Relaxed point defects in SiC (P3m1)

Each is one defect in a periodic cell, named by the atoms that it adds and removes. Nearby atoms may have rearranged, and its site needn't be the most stable one. Unless it was free, the lattice is the bulk crystal's, which may come from another functional.

One interstitial Mg atom (C90MgSi90, charge +2), loosely relaxed in r2SCAN:
181
Lattice="9.2341 0 0 4.6171 7.997 0 0 0 25.182" pbc="T T T"
Si 4.615 2.664 0.004
Si 7.694 2.664 0.004
Si 10.772 2.665 0.002
Si 6.155 5.331 0.004
Si 9.234 5.331 0.004
Si 12.31 5.331 0.004
Si 4.616 7.996 0.003
Si 7.694 7.995 0.003
Si 10.772 7.995 0.004
C 0.001 0.001 1.889
C 3.079 0.001 1.889
C 6.157 0.001 1.891
C 1.54 2.667 1.888
C 4.618 2.667 1.891
C 7.696 2.667 1.891
C 3.079 5.332 1.891
C 6.157 5.332 1.891
C 9.235 5.332 1.891
Si 3.08 1.78 2.51
Si 6.159 1.78 2.512
Si 9.239 1.78 2.51
Si 4.62 4.446 2.512
Si 7.699 4.446 2.513
Si 10.776 4.446 2.512
Si 6.16 7.113 2.51
Si 9.237 7.111 2.512
Si 12.316 7.111 2.512
C 3.082 1.781 4.408
C 6.161 1.782 4.412
C 9.24 1.781 4.408
C 4.622 4.447 4.412
C 7.7 4.447 4.412
C 10.778 4.447 4.412
C 6.161 7.114 4.408
C 9.239 7.113 4.412
C 12.317 7.113 4.412
Si 0.003 0.003 5.018
Si 3.08 0.003 5.018
Si 6.158 0.002 5.021
Si 1.541 2.667 5.018
Si 4.616 2.666 5.017
Si 7.7 2.666 5.017
Si 3.08 5.333 5.021
Si 6.158 5.337 5.017
Si 9.236 5.333 5.021
C 0.002 0.002 6.919
C 3.08 0.001 6.919
C 6.158 0.001 6.921
C 1.541 2.668 6.919
C 4.617 2.666 6.916
C 7.7 2.666 6.916
C 3.079 5.334 6.921
C 6.158 5.337 6.916
C 9.236 5.334 6.922
Si 1.539 0.888 7.528
Si 4.617 0.886 7.53
Si 7.694 0.886 7.531
Si 3.075 3.555 7.53
Si 6.156 3.554 7.508
Si 9.236 3.555 7.531
Si 4.614 6.221 7.531
Si 7.697 6.221 7.531
Si 10.772 6.22 7.538
C 1.537 0.887 9.441
C 4.616 0.887 9.446
C 7.693 0.888 9.446
C 3.077 3.554 9.446
C 6.154 3.553 9.401
C 9.231 3.553 9.447
C 4.615 6.218 9.446
C 7.693 6.217 9.447
C 10.771 6.218 9.45
Si 0.003 0.003 10.04
Si 3.077 0.002 10.039
Si 1.54 2.665 10.039
Si 4.632 2.675 10.007
Si 7.681 2.675 10.008
Si 6.157 5.315 10.009
Si 9.237 5.334 10.056
Si 12.311 5.334 10.056
Si 10.774 7.996 10.056
C 4.677 2.701 11.91
C 7.637 2.703 11.911
C 6.159 5.264 11.912
C 0.008 0.006 11.971
C 3.073 0.005 11.971
C 6.158 0.006 11.963
C 1.541 2.658 11.972
C 3.084 5.331 11.963
C 9.231 5.33 11.964
Si 3.22 1.86 12.48
Si 9.099 1.862 12.483
Si 6.162 6.951 12.486
Si 6.159 1.776 12.593
Si 4.617 4.448 12.593
Si 7.704 4.449 12.595
Si 10.778 4.46 12.605
Si 9.25 7.106 12.605
Si 12.306 7.106 12.605
Mg 1.542 0.891 13.588
C 3.103 1.794 14.493
C 6.162 1.785 14.487
C 9.216 1.798 14.495
C 4.625 4.446 14.487
C 7.7 4.446 14.487
C 10.779 4.473 14.5
C 6.163 7.082 14.497
C 9.261 7.102 14.5
C 12.301 7.103 14.5
Si 6.161 0.007 15.144
Si 4.636 2.677 15.145
Si 7.68 2.678 15.147
Si 3.085 5.333 15.144
Si 6.159 5.311 15.148
Si 9.234 5.332 15.145
Si 10.774 2.765 15.207
Si 7.779 7.949 15.206
Si 13.776 7.954 15.206
C -0.001 -0.001 17.043
C 6.158 0.003 17.019
C 4.617 2.666 17.016
C 7.696 2.667 17.018
C 10.774 2.671 17.043
C 3.081 5.332 17.019
C 6.157 5.331 17.018
C 9.234 5.331 17.019
C 7.699 7.996 17.043
Si 1.538 0.888 17.676
Si 4.625 0.891 17.672
Si 7.685 0.891 17.672
Si 3.085 3.559 17.672
Si 6.153 3.551 17.664
Si 9.224 3.559 17.672
Si 4.615 6.208 17.672
Si 7.694 6.208 17.671
Si 10.772 6.219 17.66
C 1.536 0.885 19.54
C 4.615 0.886 19.537
C 7.69 0.886 19.537
C 3.076 3.552 19.538
C 6.152 3.55 19.534
C 9.229 3.552 19.537
C 4.613 6.214 19.538
C 7.692 6.214 19.537
C 10.769 6.216 19.531
Si 3.074 1.773 20.177
Si 6.15 1.773 20.178
Si 9.226 1.773 20.177
Si 4.612 4.436 20.179
Si 7.688 4.437 20.177
Si 10.767 4.439 20.175
Si 6.15 7.101 20.176
Si 9.229 7.102 20.175
Si 12.305 7.102 20.176
C 3.07 1.769 22.057
C 6.148 1.771 22.058
C 9.226 1.77 22.057
C 4.61 4.435 22.059
C 7.686 4.434 22.056
C 10.765 4.435 22.056
C 6.148 7.101 22.056
C 9.226 7.101 22.056
C 12.304 7.101 22.056
Si 1.533 0.883 22.684
Si 4.612 0.883 22.684
Si 7.689 0.884 22.684
Si 3.072 3.549 22.684
Si 6.151 3.549 22.687
Si 9.228 3.549 22.683
Si 4.612 6.215 22.684
Si 7.69 6.214 22.683
Si 10.767 6.215 22.682
C 1.535 0.885 24.564
C 4.614 0.885 24.564
C 7.691 0.885 24.564
C 3.074 3.551 24.564
C 6.152 3.551 24.567
C 9.23 3.551 24.563
C 4.613 6.216 24.564
C 7.692 6.216 24.563
C 10.769 6.216 24.562

One interstitial Mg atom (C90MgSi90), loosely relaxed in r2SCAN:
181
Lattice="9.2341 0 0 4.6171 7.997 0 0 0 25.182" pbc="T T T"
Si 1.542 2.665 0.025
Si 4.619 2.654 0.014
Si 7.695 2.665 0.025
Si 3.071 5.314 0.024
Si 6.167 5.314 0.023
Si 9.237 5.321 0.017
Si 4.618 7.985 0.022
Si 7.708 7.98 0.025
Si 10.765 7.981 0.026
C 0.002 0 1.898
C 1.541 2.667 1.901
C 4.619 2.666 1.896
C 7.697 2.668 1.901
C 3.078 5.331 1.901
C 6.16 5.331 1.9
C 9.236 5.331 1.898
C 7.699 7.995 1.902
C 10.774 7.996 1.903
Si 3.083 1.781 2.526
Si 6.16 1.781 2.527
Si 9.238 1.782 2.528
Si 4.621 4.446 2.526
Si 7.701 4.448 2.53
Si 10.776 4.447 2.53
Si 6.161 7.111 2.528
Si 9.238 7.11 2.531
Si 12.316 7.112 2.528
C 3.084 1.791 4.418
C 6.161 1.791 4.418
C 9.24 1.791 4.418
C 4.623 4.456 4.418
C 7.701 4.457 4.42
C 10.779 4.457 4.42
C 6.162 7.123 4.418
C 9.24 7.122 4.42
C 12.318 7.123 4.418
Si 3.081 0.012 5.041
Si 6.159 0.012 5.041
Si 9.237 0.011 5.041
Si 4.62 2.677 5.041
Si 7.698 2.677 5.041
Si 10.776 2.677 5.041
Si 6.159 5.343 5.041
Si 9.237 5.343 5.043
Si 12.315 5.343 5.041
C 3.08 0.013 6.926
C 6.158 0.013 6.926
C 9.236 0.012 6.925
C 4.619 2.678 6.926
C 7.697 2.678 6.925
C 10.776 2.678 6.926
C 6.158 5.343 6.925
C 9.236 5.343 6.927
C 12.315 5.343 6.925
Si 1.538 0.899 7.555
Si 4.617 0.899 7.556
Si 7.695 0.899 7.555
Si 3.078 3.564 7.556
Si 6.155 3.564 7.556
Si 9.234 3.564 7.555
Si 4.616 6.231 7.555
Si 7.694 6.23 7.555
Si 10.773 6.23 7.555
C 1.537 0.899 9.446
C 4.615 0.899 9.448
C 7.693 0.899 9.446
C 3.076 3.565 9.448
C 6.154 3.565 9.447
C 9.232 3.565 9.446
C 4.615 6.231 9.446
C 7.693 6.231 9.446
C 10.771 6.231 9.446
Si 3.078 0.014 10.069
Si 6.157 0.014 10.069
Si 9.235 0.014 10.069
Si 4.618 2.679 10.07
Si 7.696 2.679 10.069
Si 10.774 2.679 10.069
Si 6.157 5.345 10.069
Si 9.235 5.345 10.068
Si 12.313 5.345 10.069
C 3.079 0.016 11.953
C 6.159 0.016 11.954
C 9.236 0.016 11.954
C 4.619 2.682 11.956
C 7.697 2.681 11.953
C 10.774 2.681 11.953
C 6.157 5.348 11.953
C 9.235 5.348 11.953
C 12.315 5.348 11.953
Si 3.082 1.796 12.584
Si 6.161 1.796 12.584
Si 9.238 1.795 12.585
Si 4.622 4.462 12.584
Si 7.697 4.46 12.581
Si 10.779 4.461 12.58
Si 6.16 7.127 12.586
Si 9.238 7.13 12.581
Si 12.317 7.127 12.585
C 3.085 1.799 14.476
C 6.161 1.8 14.476
C 9.241 1.799 14.478
C 4.623 4.463 14.477
C 7.699 4.463 14.471
C 10.782 4.463 14.469
C 6.164 7.13 14.479
C 9.24 7.133 14.471
C 12.317 7.129 14.479
Si 3.084 0.021 15.097
Si 6.158 0.021 15.097
Si 9.237 0.017 15.096
Si 4.62 2.683 15.105
Si 7.696 2.683 15.095
Si 10.78 2.685 15.096
Si 6.158 5.347 15.097
Si 9.239 5.35 15.071
Si 12.317 5.347 15.098
C 9.236 5.344 16.944
C 3.081 0.013 16.991
C 6.155 0.013 16.99
C 9.235 0.01 16.987
C 4.618 2.677 16.994
C 7.694 2.678 16.988
C 10.776 2.679 16.989
C 6.158 5.341 16.99
C 12.313 5.342 16.99
Si 1.533 0.894 17.599
Si 4.617 0.9 17.61
Si 7.697 0.895 17.598
Si 3.081 3.562 17.61
Si 6.153 3.561 17.612
Si 9.231 3.577 17.566
Si 4.617 6.23 17.598
Si 7.707 6.218 17.565
Si 10.76 6.221 17.562
C 1.525 0.876 19.521
C 4.613 0.88 19.512
C 7.701 0.875 19.522
C 3.072 3.548 19.511
C 6.155 3.548 19.513
C 9.229 3.62 19.458
C 4.614 6.227 19.523
C 7.763 6.171 19.456
C 10.701 6.174 19.456
Si 9.231 1.925 20.027
Si 6.301 7.008 20.014
Si 12.161 7.009 20.014
Si 6.144 1.764 20.148
Si 4.611 4.417 20.147
Si 7.686 4.421 20.138
Si 10.771 4.42 20.14
Si 9.228 7.098 20.14
Si 3.076 1.763 20.151
Mg 4.613 7.956 21.128
C 3.088 1.734 22.049
C 6.133 1.734 22.048
C 9.228 1.751 22.049
C 4.611 4.366 22.046
C 7.69 4.388 22.035
C 10.766 4.389 22.037
C 6.174 7.036 22.038
C 12.287 7.04 22.038
C 9.229 7.056 22.036
Si 4.613 0.842 22.686
Si 3.071 3.511 22.685
Si 6.156 3.511 22.685
Si 9.231 3.531 22.688
Si 4.616 6.083 22.746
Si 7.709 6.166 22.686
Si 10.754 6.166 22.686
Si 1.61 0.888 22.75
Si 7.615 0.891 22.751
C 1.544 0.875 24.594
C 4.617 0.872 24.567
C 7.689 0.877 24.594
C 3.077 3.54 24.566
C 6.156 3.539 24.566
C 9.234 3.539 24.566
C 4.617 6.2 24.59
C 7.695 6.203 24.565
C 10.773 6.206 24.565

One interstitial Mg atom (C90MgSi90, charge -2), relaxed in r2SCAN:
181
Lattice="9.2341 0 0 4.6171 7.997 0 0 0 25.182" pbc="T T T"
Si 7.689 2.648 0.008
Si 6.144 5.323 0.008
Si 9.237 5.325 0.011
Si 12.305 5.349 0.016
Si 10.791 7.969 0.017
Si 13.82 7.972 0.017
Si 4.723 2.719 0.102
Si 10.657 2.732 0.104
Si 7.698 7.851 0.105
C 0.002 0.001 1.907
C 6.165 0.001 1.908
C 4.632 2.674 1.944
C 7.699 2.668 1.901
C 10.767 2.675 1.943
C 3.083 5.339 1.907
C 6.161 5.333 1.901
C 9.238 5.333 1.903
C 7.7 7.987 1.943
Si 3.085 1.784 2.522
Si 6.177 1.778 2.533
Si 9.231 1.778 2.532
Si 7.703 4.45 2.52
Si 4.626 4.464 2.533
Si 10.78 4.464 2.53
Si 6.153 7.108 2.533
Si 9.253 7.108 2.531
Si 12.323 7.117 2.529
C 3.099 1.8 4.425
C 6.18 1.797 4.433
C 9.253 1.797 4.432
C 4.638 4.469 4.433
C 7.716 4.464 4.427
C 10.795 4.47 4.432
C 6.174 7.129 4.433
C 9.259 7.13 4.432
C 12.333 7.13 4.432
Si 0.015 0.017 5.045
Si 3.095 0.018 5.039
Si 6.175 0.017 5.046
Si 1.555 2.685 5.039
Si 4.635 2.685 5.04
Si 7.712 2.684 5.044
Si 6.174 5.349 5.044
Si 9.251 5.35 5.043
Si 3.095 5.352 5.046
C 0.01 0.015 6.937
C 3.088 0.015 6.934
C 6.167 0.014 6.938
C 1.549 2.681 6.933
C 4.627 2.68 6.935
C 7.705 2.681 6.937
C 3.088 5.346 6.938
C 6.167 5.346 6.937
C 9.244 5.346 6.936
Si 1.546 0.901 7.558
Si 4.624 0.9 7.56
Si 7.702 0.9 7.561
Si 3.085 3.566 7.559
Si 6.163 3.566 7.561
Si 9.241 3.566 7.56
Si 4.625 6.231 7.561
Si 7.703 6.232 7.56
Si 10.78 6.231 7.561
C 1.541 0.896 9.452
C 4.619 0.896 9.453
C 7.698 0.896 9.454
C 3.08 3.562 9.453
C 6.158 3.562 9.454
C 9.237 3.561 9.453
C 4.619 6.227 9.454
C 7.698 6.228 9.454
C 10.776 6.227 9.454
Si 0.005 0.01 10.075
Si 3.083 0.011 10.075
Si 6.161 0.01 10.075
Si 1.544 2.675 10.075
Si 4.621 2.676 10.075
Si 7.7 2.676 10.075
Si 6.161 5.342 10.075
Si 9.239 5.341 10.075
Si 12.317 5.341 10.075
C 3.082 0.01 11.957
C 6.16 0.011 11.957
C 9.239 0.011 11.957
C 4.621 2.677 11.957
C 7.699 2.677 11.957
C 10.777 2.676 11.956
C 6.161 5.342 11.957
C 9.238 5.342 11.957
C 12.316 5.342 11.957
Si 3.083 1.79 12.591
Si 6.162 1.792 12.592
Si 9.24 1.791 12.592
Si 4.623 4.457 12.591
Si 7.701 4.457 12.592
Si 10.778 4.456 12.591
Si 6.162 7.122 12.592
Si 9.239 7.122 12.591
Si 12.318 7.123 12.591
C 3.081 1.793 14.476
C 6.16 1.794 14.475
C 9.238 1.795 14.476
C 4.621 4.46 14.475
C 7.7 4.46 14.476
C 10.777 4.459 14.475
C 6.161 7.126 14.476
C 9.238 7.125 14.476
C 12.316 7.126 14.474
Si 3.08 0.013 15.106
Si 6.156 0.012 15.105
Si 9.234 0.013 15.103
Si 4.617 2.677 15.106
Si 7.695 2.678 15.105
Si 10.775 2.679 15.106
Si 6.157 5.343 15.105
Si 9.236 5.344 15.106
Si 12.312 5.343 15.104
C 3.074 0.001 16.985
C 6.152 0.002 16.98
C 9.228 0.003 16.979
C 4.613 2.668 16.983
C 7.689 2.668 16.982
C 10.769 2.668 16.985
C 6.15 5.334 16.982
C 9.23 5.333 16.983
C 12.308 5.334 16.979
Si 1.528 0.883 17.604
Si 4.614 0.887 17.601
Si 7.688 0.886 17.604
Si 3.073 3.556 17.601
Si 6.149 3.553 17.607
Si 9.224 3.551 17.606
Si 4.608 6.22 17.604
Si 7.686 6.214 17.606
Si 10.769 6.22 17.601
C 1.522 0.871 19.492
C 4.606 0.873 19.493
C 7.68 0.873 19.488
C 3.063 3.545 19.493
C 6.144 3.543 19.493
C 9.218 3.54 19.491
C 4.6 6.208 19.488
C 7.682 6.2 19.49
C 10.761 6.208 19.485
Si 3.058 1.757 20.098
Si 6.146 1.761 20.112
Si 9.209 1.761 20.113
Si 4.605 4.431 20.112
Si 7.678 4.422 20.133
Si 10.745 4.43 20.113
Si 6.139 7.079 20.111
Si 9.217 7.078 20.113
Si 12.294 7.09 20.127
C 3.043 1.734 21.978
C 6.155 1.749 22.008
C 9.176 1.751 22.007
C 4.609 4.429 22.007
C 7.665 4.404 22.029
C 10.718 4.429 22.006
C 6.123 7.04 22.006
C 9.211 7.037 22.007
C 12.285 7.074 22.024
Si 1.397 0.787 22.58
Si 4.712 0.783 22.58
Si 3.05 3.665 22.577
Si 7.67 0.853 22.676
Si 6.134 3.525 22.672
Si 9.202 3.525 22.669
Si 4.588 6.193 22.676
Si 7.669 6.179 22.668
Si 10.757 6.194 22.676
Mg 3.066 1.758 23.93
C 1.484 0.846 24.576
C 4.653 0.843 24.58
C 7.686 0.873 24.559
C 3.068 3.59 24.58
C 6.175 3.554 24.556
C 9.193 3.557 24.553
C 4.609 6.203 24.559
C 7.684 6.169 24.553
C 10.764 6.203 24.555

One interstitial Mg atom (C90MgSi90, charge +1, atomic moments summing to 0.2 μB), loosely relaxed in r2SCAN:
181
Lattice="9.2341 0 0 4.6171 7.997 0 0 0 25.182" pbc="T T T"
Si 1.541 2.668 0.026
Si 4.618 2.658 0.015
Si 7.695 2.669 0.027
Si 3.07 5.318 0.027
Si 6.166 5.317 0.026
Si 9.236 5.324 0.019
Si 4.618 7.989 0.025
Si 7.706 7.984 0.027
Si 10.764 7.985 0.028
C 1.541 2.665 1.899
C 4.619 2.663 1.893
C 7.698 2.666 1.899
C 3.078 5.328 1.899
C 6.16 5.328 1.899
C 9.236 5.329 1.895
C 4.619 7.994 1.897
C 7.699 7.992 1.899
C 10.774 7.993 1.9
Si 3.083 1.778 2.533
Si 6.159 1.778 2.533
Si 9.238 1.779 2.535
Si 4.621 4.442 2.533
Si 7.701 4.444 2.537
Si 10.776 4.444 2.537
Si 6.161 7.109 2.535
Si 9.239 7.107 2.537
Si 12.315 7.108 2.535
C 3.084 1.784 4.418
C 6.162 1.784 4.418
C 9.24 1.783 4.419
C 4.623 4.449 4.418
C 7.702 4.45 4.421
C 10.779 4.45 4.421
C 6.162 7.115 4.419
C 9.24 7.114 4.421
C 12.318 7.115 4.419
Si 0.003 0.005 5.047
Si 3.081 0.005 5.047
Si 6.159 0.005 5.047
Si 1.542 2.67 5.047
Si 4.62 2.67 5.046
Si 7.698 2.67 5.047
Si 3.081 5.336 5.047
Si 6.159 5.336 5.047
Si 9.237 5.336 5.049
C 3.08 0.007 6.927
C 6.158 0.007 6.928
C 9.236 0.007 6.927
C 4.619 2.673 6.927
C 7.697 2.673 6.927
C 10.776 2.673 6.927
C 6.158 5.338 6.927
C 9.236 5.339 6.929
C 12.314 5.338 6.928
Si 1.539 0.894 7.559
Si 4.617 0.894 7.559
Si 7.695 0.894 7.559
Si 3.078 3.559 7.559
Si 6.156 3.559 7.559
Si 9.234 3.559 7.559
Si 4.617 6.225 7.559
Si 7.695 6.225 7.559
Si 10.773 6.225 7.559
C 1.537 0.895 9.449
C 4.615 0.895 9.45
C 7.694 0.895 9.449
C 3.076 3.561 9.45
C 6.154 3.561 9.45
C 9.232 3.561 9.449
C 4.615 6.227 9.449
C 7.693 6.227 9.449
C 10.771 6.227 9.45
Si 3.078 0.01 10.07
Si 6.158 0.01 10.07
Si 9.235 0.01 10.071
Si 4.618 2.675 10.07
Si 7.696 2.675 10.07
Si 10.774 2.674 10.069
Si 6.156 5.341 10.07
Si 9.235 5.341 10.07
Si 12.314 5.341 10.07
C 3.079 0.012 11.956
C 6.159 0.012 11.957
C 9.236 0.011 11.958
C 4.619 2.677 11.958
C 7.696 2.676 11.956
C 10.775 2.676 11.956
C 6.157 5.343 11.956
C 9.236 5.343 11.957
C 12.315 5.343 11.957
Si 3.082 1.791 12.582
Si 6.16 1.791 12.582
Si 9.238 1.791 12.582
Si 4.621 4.456 12.582
Si 7.697 4.455 12.578
Si 10.779 4.455 12.578
Si 6.161 7.122 12.582
Si 9.238 7.125 12.579
Si 12.316 7.122 12.582
C 3.085 1.793 14.48
C 6.161 1.793 14.479
C 9.241 1.793 14.48
C 4.623 4.457 14.48
C 7.699 4.457 14.473
C 10.782 4.457 14.473
C 6.164 7.124 14.481
C 9.24 7.127 14.474
C 12.318 7.123 14.481
Si 3.084 0.015 15.092
Si 6.159 0.015 15.092
Si 9.238 0.012 15.09
Si 1.546 2.678 15.09
Si 4.62 2.678 15.098
Si 7.696 2.678 15.09
Si 6.158 5.342 15.091
Si 9.239 5.344 15.065
Si 12.317 5.342 15.092
C 9.237 5.34 16.944
C 3.082 0.009 16.993
C 6.156 0.009 16.992
C 9.235 0.007 16.988
C 4.619 2.674 16.996
C 7.695 2.675 16.989
C 10.776 2.676 16.991
C 6.159 5.337 16.991
C 12.314 5.338 16.992
Si 1.533 0.891 17.594
Si 4.618 0.896 17.606
Si 7.698 0.892 17.593
Si 3.081 3.558 17.606
Si 6.154 3.558 17.608
Si 9.231 3.574 17.562
Si 4.618 6.226 17.593
Si 7.708 6.214 17.562
Si 10.76 6.217 17.559
C 1.527 0.879 19.52
C 4.614 0.882 19.511
C 7.701 0.878 19.521
C 3.073 3.551 19.511
C 6.155 3.551 19.513
C 9.23 3.624 19.458
C 4.614 6.229 19.522
C 7.761 6.175 19.457
C 10.704 6.177 19.457
Si 9.232 1.931 20.015
Si 6.299 7.017 20.01
Si 12.164 7.016 20.012
Si 3.078 1.769 20.147
Si 6.143 1.77 20.145
Si 4.611 4.423 20.144
Si 7.687 4.429 20.133
Si 10.771 4.426 20.136
Si 9.228 7.104 20.136
Mg 4.613 7.975 21.124
C 3.087 1.759 22.047
C 6.132 1.759 22.046
C 9.226 1.777 22.042
C 4.61 4.393 22.045
C 7.689 4.414 22.031
C 10.766 4.415 22.034
C 6.173 7.063 22.037
C 9.228 7.081 22.034
C 12.286 7.067 22.037
Si 1.61 0.909 22.744
Si 4.612 0.864 22.682
Si 7.615 0.912 22.745
Si 3.071 3.532 22.681
Si 6.155 3.532 22.681
Si 9.231 3.552 22.683
Si 4.615 6.105 22.743
Si 7.71 6.187 22.681
Si 10.753 6.187 22.682
C 1.542 0.879 24.587
C 4.615 0.876 24.562
C 7.688 0.881 24.588
C 3.075 3.544 24.562
C 6.156 3.544 24.561
C 9.232 3.543 24.561
C 4.616 6.203 24.586
C 7.694 6.208 24.56
C 10.772 6.21 24.561
